Relaxed structures: amorphous Si84Al16 oxynitride with 19% N

A learned potential made each cell by melting and quenching, and DFT then relaxed it at 0 K.

A cell of the glass, with its volume free (Al6N12O51Si30), relaxed in r2SCAN+rVV10:
99
Lattice="11.1761 0 0 0 11.1761 0 0 0 11.1761" pbc="T T T"
O 0.157 7.714 0.438
N 5.449 2.194 0.575
Al 6.618 3.584 0.739
O 2.871 9.506 0.727
O 1.847 0.71 0.773
Si 1.638 2.433 0.842
O 6.854 6.968 1.144
Si 3.658 8.118 1.105
O 2.993 2.885 1.528
O 9.88 5.218 1.597
O 0.386 2.986 1.697
O 2.688 6.996 1.737
Si 10.699 8.394 1.743
Si 2.777 10.816 1.742
O 9.115 8.163 1.817
Si 4.424 2.125 1.894
O 10.974 10.003 2.039
O 7.611 3.841 2.085
N 4.141 0.486 2.293
O 4.564 8.704 2.33
Si 11.008 4.327 2.428
Si 7.793 7.454 2.359
Si 8.711 4.787 2.741
O 1.077 5.266 2.809
Si 1.665 6.754 2.991
O 4.906 3.083 3.1
N 0.49 7.96 3.108
O 6.96 8.583 3.254
N 2.24 10.365 3.329
N 8.023 6.183 3.441
Si 0.707 9.679 3.408
O 9.899 3.98 3.607
Si 5.405 8.448 3.63
Al 3.87 11.133 4.03
O 5.133 6.83 4.083
O 2.08 3.014 4.44
O 2.513 6.818 4.372
Al 3.913 3.156 4.518
Al 6.777 6.277 4.758
N 11.032 10.233 4.81
O 4.861 9.432 4.872
Si 3.826 6.32 5.128
N 4.221 1.358 5.169
O 3.998 4.762 5.293
Si 9.403 10.156 5.275
O 9.105 8.605 5.515
O 6.785 4.803 5.62
Si 1.447 2.392 5.735
N 8.516 0.22 5.815
O 1.663 0.655 5.86
O 11.071 2.511 6.02
N 6.648 7.74 6.012
Si 0.629 10.594 6.292
O 4.058 7.363 6.381
Si 5.231 8.517 6.44
Si 3.325 1.143 6.513
O 9.038 3.864 6.617
Si 8.195 7.827 6.639
Si 7.824 4.878 6.82
O 8.657 6.285 6.785
O 2.535 2.502 7.012
O 1.386 9.403 7.048
Si 10.277 3.152 7.265
O 10.65 11.046 7.329
Si 9.107 0.463 7.351
O 3.5 11.043 7.386
O 5.306 9.444 7.777
O 8.46 8.504 8.06
O 9.488 1.963 8.158
O 0.208 3.891 8.153
O 7.048 4.608 8.203
O 8.159 11.045 8.475
Si 1.533 9.28 8.704
Si 4.123 10.253 8.666
O 3.116 9.018 8.996
O 5.537 2.535 9.119
O 0.666 7.991 9.126
O 1.215 10.723 9.364
Si 6.415 3.887 9.479
Si 8.303 7.991 9.59
O 6.86 7.279 9.745
N 3.994 0.357 9.838
Si 0.463 3.899 9.793
O 9.527 6.966 9.904
Al 2.158 0.82 10.073
Al 9.123 2.295 10.068
Si 8.033 10.891 10.089
O 0.677 5.506 10.15
Si 11.136 6.977 10.188
O 6.501 0.149 10.327
Si 5.351 1.326 10.296
N 1.55 2.643 10.323
O 7.618 3.126 10.37
O 10.218 3.518 10.407
O 8.338 9.347 10.488
N 5.921 4.924 10.747
O 9.081 0.729 10.753
Si 6.015 6.594 10.97
O 4.598 7.434 11.158

A cell of the glass, with its volume free (Al6N12O51Si30), relaxed in r2SCAN+rVV10:
99
Lattice="10.7341 0 0 0 10.7341 0 0 0 10.7341" pbc="T T T"
Si 6.78 6.038 0.128
Al 7.717 8.919 0.192
O 8.784 2.014 0.326
O 1.124 6.895 0.445
N 6.172 7.655 0.51
O 8.339 6.193 0.666
O 2.042 0.034 0.913
O 4.024 9.176 1.017
Si 3.632 0.014 1.099
N 10.249 0.295 1.134
O 6.15 4.897 1.095
O 0.311 4.143 1.343
Si 8.995 1.25 1.786
O 8.464 8.768 1.794
Si 0.847 10.393 1.924
Si 0.86 7.239 2.001
O 4.345 3.406 2.12
O 0.753 8.811 2.104
Si 8.521 6.412 2.264
Si 5.8 4.03 2.413
N 4.445 6.854 2.401
Si 5.853 7.688 2.373
O 3.93 0.781 2.491
O 1.911 2.531 2.542
O 7.888 0.437 2.623
O 6.996 2.92 2.62
O 10.122 6.658 2.596
Si 0.456 3.251 2.739
Si 3.485 2.275 2.929
N 9.662 2.405 2.857
O 6.129 9.244 2.905
Si 7.727 9.598 3.011
O 8.482 4.913 3.09
N 7.181 6.929 3.137
N 1.727 6.507 3.248
O 1.025 0.232 3.434
Si 8.37 3.325 3.41
Si 3.298 7.077 3.513
O 5.752 4.669 3.994
O 3.174 8.578 4.105
N 0.418 4.088 4.212
Al 0.201 5.9 4.189
N 3.904 2.553 4.549
Al 7.307 5.771 4.55
O 8.438 9.424 4.49
Al 4.107 4.334 4.922
Si 1.264 0.302 5.036
O 8.1 3.446 5.04
O 3.93 6.204 4.959
O 9.052 6.345 5.043
O 9.022 1.086 5.432
N 1.512 1.888 5.648
O 0.112 10.044 5.621
N 2.877 10.634 5.603
Si 1.092 3.529 5.678
Si 3.239 8.992 5.672
Si 9.224 10.227 5.669
Si 3.226 1.57 5.794
O 2.533 4.414 5.993
O 0.543 5.982 5.999
Si 8.096 2.192 6.129
O 4.767 8.438 6.132
O 6.599 1.608 6.246
O 6.381 6.163 6.188
Si 4.857 6.838 6.283
Si 9.705 6.311 6.534
N 2.154 8.041 6.563
Al 2.307 6.11 6.795
O 4.068 1.925 7.128
O 0.277 3.703 7.086
O 8.785 9.861 7.177
O 10.11 7.686 7.263
N 8.768 5.259 7.439
O 4.023 6.099 7.421
Si 5.644 2.129 7.474
O 8.681 2.655 7.578
O 5.997 3.701 7.581
Al 6.931 5.166 7.747
Si 0.921 8.113 7.673
Si 9.662 3.919 7.952
O 1.467 6.684 8.523
O 0.502 9.364 8.579
Si 9.596 9.728 8.607
O 5.988 1.106 8.668
O 9.748 0.539 9.085
O 6.622 5.809 9.309
O 4.979 9.278 9.351
O 10.108 4.196 9.494
O 8.812 8.766 9.61
Si 5.608 0.043 9.811
Si 2.109 6.33 10.03
O 1.958 4.703 10.082
O 3.566 7.047 10.14
O 0.716 2.229 10.277
Si 10.14 1.259 10.445
Si 0.615 3.838 10.499
O 4.409 0.773 10.643
Si 4.622 8.225 10.571
O 6.872 10.415 10.716

A cell of the glass, with its volume free (Al6N12O53Si31), relaxed in r2SCAN+rVV10:
102
Lattice="11.2759 0 0 0 11.2759 0 0 0 11.2759" pbc="T T T"
Si 7.262 3.645 0.024
O 4.31 4.343 0.141
Si 5.114 5.748 0.174
O 4.207 1.772 0.29
O 8.153 7.467 0.845
O 4.026 9.106 0.811
O 10.118 1.41 1.361
O 6.771 2.809 1.538
O 4.56 6.431 1.514
Al 5.042 1.882 1.751
Al 5.129 9.899 1.861
O 5.621 0.313 2.141
O 6.654 9.145 2.103
Si 7.559 7.864 2.331
O 8.643 5.105 2.376
Si 10.178 1.587 2.927
O 4.312 2.543 3.138
Si 7.483 2.798 3.101
Si 4.738 6.463 3.101
N 6.468 6.715 3.204
O 0.404 1.96 3.368
N 9.151 2.889 3.39
O 8.793 7.935 3.433
O 9.499 0.224 3.534
O 4.401 10.126 3.502
Si 9.627 4.552 3.645
Si 7.463 5.441 3.572
O 3.794 7.63 3.677
O 6.696 4.019 3.793
O 4.171 5.12 3.777
O 7.126 1.39 3.867
Al 5.631 0.127 3.971
O 11.206 4.487 3.953
Si 3.829 3.616 4.244
Si 0.678 3.11 4.504
Si 3.861 8.985 4.547
Si 8.277 0.317 4.598
O 2.239 3.425 4.579
N 8.708 5.559 4.743
O 7.099 10.435 4.655
Si 9.065 7.26 4.953
O 2.347 9.428 4.964
O 10.658 7.143 5.432
O 0.571 0.194 5.521
O 5.045 0.704 5.472
O 4.623 3.358 5.622
O 5.028 8.861 5.618
O 11.095 2.568 5.806
Al 6.703 9.159 5.933
N 8.869 0.72 6.099
N 8.227 8.136 6.108
Si 1.439 10.198 6.055
Si 10.604 1.05 6.259
Si 4.813 1.963 6.434
O 0.225 9.343 6.708
Si 10.972 6.444 6.847
O 0.929 5.366 6.9
O 3.337 1.697 7.106
O 2.481 10.376 7.301
Al 7.352 0.582 7.501
N 6.15 2.114 7.49
O 9.563 5.923 7.459
N 6.945 9.9 7.657
O 10.821 0.697 7.824
Al 8.458 8.636 7.854
O 5.377 7.684 7.965
O 3.145 6.306 8.054
N 0.408 7.324 8.231
O 7.856 4.137 8.329
O 5.408 4.921 8.348
Si 1.591 6.026 8.284
Si 0.092 8.976 8.274
Si 6.366 3.524 8.484
Si 2.754 1.885 8.578
O 1.287 2.525 8.615
Si 4.677 6.366 8.612
O 9.823 9.635 8.62
O 10.363 3.822 8.742
Si 9.197 4.931 8.687
Si 6.305 8.771 8.823
O 8.322 0.632 8.914
Si 2.409 10.306 8.919
Si 9.818 0.138 8.954
O 3.682 2.993 9.276
O 0.867 9.935 9.302
O 2.809 0.496 9.433
N 7.648 7.816 9.361
Si 0.503 3.626 9.485
O 1.343 5.02 9.538
O 3.143 9.028 9.545
N 6.218 2.974 10.131
O 9.15 5.769 10.088
O 5.562 9.446 10.082
O 10.359 0.749 10.33
N 4.6 6.875 10.283
Si 4.572 2.97 10.593
Si 4.278 8.57 10.608
Si 7.92 6.704 10.681
O 0.126 3.073 10.967
O 8.768 3.053 11.107
Si 10.115 2.1 11.206
N 6.82 5.369 11.248

A cell of the glass, with its volume free (Al5N13O52Si32), relaxed in r2SCAN+rVV10:
102
Lattice="11.316 0 0 0 11.316 0 0 0 11.316" pbc="T T T"
O 5.102 1.99 0.104
O 1.954 6.366 0.103
O 0.089 8.345 0.379
O 7.131 11.022 0.39
Si 0.478 6.768 0.529
Si 4.33 8.249 0.504
O 0.941 3.851 0.6
Si 4.321 0.714 0.678
N 2.634 0.923 0.702
O 5.684 4.29 0.675
Al 2.437 4.784 0.654
Si 5.994 5.853 0.725
O 9.38 0.952 0.908
O 4.587 6.677 0.865
Si 10.05 9.021 0.987
O 9.074 7.823 1.447
O 3.946 9.072 1.823
O 7.001 6.213 1.917
O 0.508 0.894 1.967
Si 10.317 0.481 2.126
O 4.796 0.176 2.151
O 0.471 6.551 2.176
O 10.27 10.142 2.15
O 2.989 4.697 2.29
Si 2.036 0.94 2.392
Si 8.445 6.693 2.39
O 9.487 5.405 2.49
Si 4.013 10.259 2.968
O 2.294 2.348 3.244
Si 10.94 5.667 3.172
O 9.793 1.381 3.342
Si 2.412 3.923 3.536
N 2.558 10.99 3.471
O 0.754 4.517 3.901
O 8.343 7.351 3.881
O 4.867 9.528 4.174
O 8.824 10.863 4.737
Si 9.961 0.697 4.792
N 10.589 6.208 4.759
O 3.12 4.367 4.93
O 0.104 0.132 5.015
Si 8.934 6.474 5.106
O 8.127 5.026 5.158
Al 1.689 10.762 5.207
Si 0.243 5.072 5.53
O 1.775 8.988 5.586
Si 5.326 9.494 5.739
O 9.397 1.827 5.836
O 6.07 10.965 5.893
Al 7.853 10.935 6.087
O 10.903 3.863 6.286
Si 3.032 5.268 6.326
N 3.753 6.854 6.34
O 1.446 5.667 6.375
N 6.304 8.23 6.439
O 2.258 0.336 6.643
Si 2.824 8.341 6.595
N 8.601 6.82 6.747
O 4.028 9.451 6.695
O 5.636 2.753 6.764
Si 7.784 5.202 6.764
Si 9.762 2.925 6.957
Al 5.753 1.076 7.088
Si 5.312 6.931 7.118
N 6.133 5.378 7.19
O 7.513 0.859 7.426
Si 7.854 8.259 7.363
N 8.496 9.834 7.402
O 8.545 3.915 7.454
Si 5.214 3.968 7.732
N 3.545 4.371 7.67
O 4.482 0.514 8.043
Si 2.872 0.595 8.102
O 10.463 2.106 8.146
O 2.267 8.294 8.174
Si 8.058 11.058 8.531
O 5.067 7.316 8.713
O 7.595 7.875 8.93
Al 2.48 3.711 9.056
N 2.458 1.899 9.16
O 6.708 10.497 9.243
O 5.586 3.558 9.297
O 0.907 4.378 9.344
Si 2.544 9.198 9.446
N 2.223 10.789 9.387
N 8.921 0.642 9.694
Si 10.262 1.757 9.714
Si 6.296 7.499 9.781
Si 1.845 0.894 10.409
O 0.213 1.002 10.426
O 10.08 3.203 10.455
O 6.645 6.149 10.587
O 3.447 4.059 10.661
Si 11.295 4.284 10.672
O 3.135 8.505 10.719
Si 6.099 10.263 10.709
Si 4.987 3.456 10.796
O 4.641 10.892 10.891
N 5.811 8.625 10.983
O 10.722 5.79 11.08
O 9.325 9.791 11.09
Si 8.656 11.266 11.22

A cell of the glass, with its volume free (Al6N12O53Si31), relaxed in r2SCAN+rVV10:
102
Lattice="11.1146 0 0 0 11.1146 0 0 0 11.1146" pbc="T T T"
O 8.144 8.434 0.035
O 10.941 7.102 0.136
Si 0.498 8.612 0.221
O 2.08 8.488 0.347
Si 8.58 1.041 0.403
Si 3.194 5.037 0.396
O 0.994 2.304 0.514
Si 7.868 9.909 0.666
O 6.754 4.734 0.761
N 4.325 6.339 0.99
O 9.041 10.849 1.333
O 4.167 0.149 1.413
O 7.701 1.921 1.427
Si 4.987 9.886 1.447
O 2.392 4.262 1.54
O 10.981 9.253 1.521
O 6.581 9.866 1.67
Si 1.574 2.882 1.916
Si 6.809 4.821 2.395
O 2.694 1.944 2.509
O 4.316 9.004 2.616
Si 3.15 0.418 2.695
Si 4.982 6.314 2.706
N 6.748 6.538 2.709
O 1.912 10.566 2.844
O 1.884 7.852 2.923
Si 7.786 2.191 3.018
O 0.344 3.069 2.95
O 7.872 3.824 3.018
N 5.188 4.617 3.02
Al 0.784 9.22 2.994
Si 3.207 8.33 3.646
O 6.463 1.617 3.737
O 9.201 1.72 3.662
O 4.072 6.962 3.83
O 4.144 0.319 3.975
O 8.552 8.254 4.02
Si 10.584 2.432 4.178
Si 7.586 6.999 4.151
Si 5.106 1.404 4.661
O 4.18 2.772 4.727
Si 4.985 4.155 4.655
N 0.169 8.974 4.744
O 8.364 5.694 4.761
O 0.379 1.243 4.862
O 10.16 3.698 5.106
O 2.84 9.038 5.085
Al 9.551 9.144 5.068
O 6.412 7.386 5.208
O 6.397 3.814 5.412
O 4.47 5.379 5.6
Si 9.224 4.809 5.839
Si 1.4 8.878 5.927
O 5.484 0.979 6.132
O 8.76 10.3 6.057
Si 5.455 6.571 6.195
Si 0.476 0.748 6.431
N 10.13 5.944 6.686
O 10.097 1.288 6.92
O 4.551 7.688 6.913
O 8.297 4.015 6.974
Si 6.677 4.176 6.989
N 1.81 7.422 6.973
N 0.826 10.217 7.035
O 1.644 1.636 7.093
O 1.392 4.27 7.062
Al 0.812 5.862 7.081
Si 8.959 0.195 7.284
O 6.396 5.772 7.259
O 10.246 8.305 7.717
Al 5.523 1.434 7.764
Si 3.295 7.154 7.787
O 7.522 0.696 7.928
Si 1.597 2.978 7.969
N 5.593 3.326 8.021
Si 9.827 6.797 8.091
O 3.621 5.588 8.174
Si 10.937 9.637 8.361
O 9.648 10.598 8.582
O 3.022 3.064 8.734
Si 4.234 4.138 8.745
N 5.195 0.072 8.916
O 0.077 6.125 8.896
N 6.697 9.059 8.958
O 0.424 2.795 9.084
O 8.55 6.84 9.051
Si 6.85 10.776 9.118
O 3.63 8.045 9.193
Al 4.875 9.42 9.256
Si 7.445 7.804 9.791
O 0.321 9.325 9.857
O 6.261 6.714 10.169
N 4.437 4.505 10.427
Si 0.385 5.831 10.492
N 7.605 0.02 10.569
Si 11.001 2.858 10.591
O 2.036 5.768 10.598
O 9.654 1.989 10.773
O 10.795 4.453 10.939
Al 3.532 7.821 11.03
Si 5.634 5.546 11.055
O 4.735 9.127 11.104
